Relaxed surfaces of Hf2Al7Ta4 (R-3m)

Miller indices refer to the conventional cell with roughly a = 5.2 Å, c = 28.6 Å. A slab's termination, or an adsorbate's site, needn't be the most stable one. Unless it was free, the lattice is the bulk crystal's, which may come from another functional.

A (0001) slab (7 Al, 2 Hf and 4 Ta atoms, net moment 0.9 μB), relaxed in r2SCAN with the first 6 atoms held:
13
Lattice="5.1791 0 0 -2.5895 4.4852 0 0 0 22.6757" pbc="T T F"
Al 1.28 0.739 10.27
Al 3.899 0.739 10.27
Al 2.59 3.007 10.27
Ta 0 2.99 11.482
Ta 2.59 1.495 12.684
Ta 0 0 12.762
Hf 0 0 7.689
Al 2.59 1.495 7.764
Hf 0 2.99 8.67
Ta 0 2.99 14.063
Al 1.299 0.75 15.159
Al 3.88 0.75 15.159
Al 2.59 2.985 15.159

A (0001) slab (7 Al, 2 Hf and 4 Ta atoms, net moment 0.9 μB), relaxed in r2SCAN with the first 6 atoms held:
13
Lattice="5.1791 0 0 -2.5895 4.4852 0 0 0 22.6757" pbc="T T F"
Hf 0 0 6.439
Al 2.59 1.495 6.514
Hf 0 2.99 7.42
Al 1.28 0.739 9.02
Al 3.899 0.739 9.02
Al 2.59 3.007 9.02
Ta 0 2.99 10.313
Ta 2.59 1.495 11.409
Ta 0 0 11.458
Ta 0 2.99 12.863
Al 1.298 0.749 13.895
Al 3.881 0.749 13.895
Al 2.59 2.987 13.895

A (0001) slab with H added as an adsorbate (21 Al, 1 H, 6 Hf and 12 Ta atoms, net moment 2.5 μB), relaxed in r2SCAN with the first 21 atoms held:
40
Lattice="0 8.9704 0 -7.7686 4.4852 0 0 0 22.6757" pbc="T T F"
Al -1.299 0.75 6.266
Al -2.59 2.985 6.266
Al -6.469 5.235 6.266
Al -3.889 5.235 6.266
Al -1.29 5.235 6.266
Al -5.179 7.47 6.266
Al 0 7.47 6.266
Al -6.478 9.721 6.266
Al -3.88 9.721 6.266
Ta -5.179 2.99 7.363
Ta 0 2.99 7.363
Ta -2.59 7.475 7.363
Ta 0 0 8.663
Ta -2.59 1.495 8.742
Ta -2.59 4.485 8.663
Ta -5.179 5.98 8.742
Ta 0 5.98 8.742
Ta -5.179 8.97 8.663
Ta -5.179 2.99 9.944
Ta 0 2.99 9.944
Ta -2.59 7.475 9.944
Al -1.278 0.741 11.157
Al -2.592 3.003 11.16
Al -6.487 5.223 11.16
Al -3.874 5.224 11.16
Al -1.307 5.225 11.164
Al -5.176 7.493 11.157
Al -0.002 7.491 11.162
Al -6.461 9.709 11.162
Al -3.899 9.712 11.16
Hf -7.765 7.468 12.764
Hf -2.594 7.482 12.764
Hf -5.151 3.006 12.867
Al -5.2 6.028 13.636
Al -2.559 10.424 13.636
Hf -0.006 0.006 13.735
Hf -2.587 4.486 13.732
Hf -5.177 8.962 13.735
Al -7.747 10.478 13.677
H -4.149 3.585 14.465
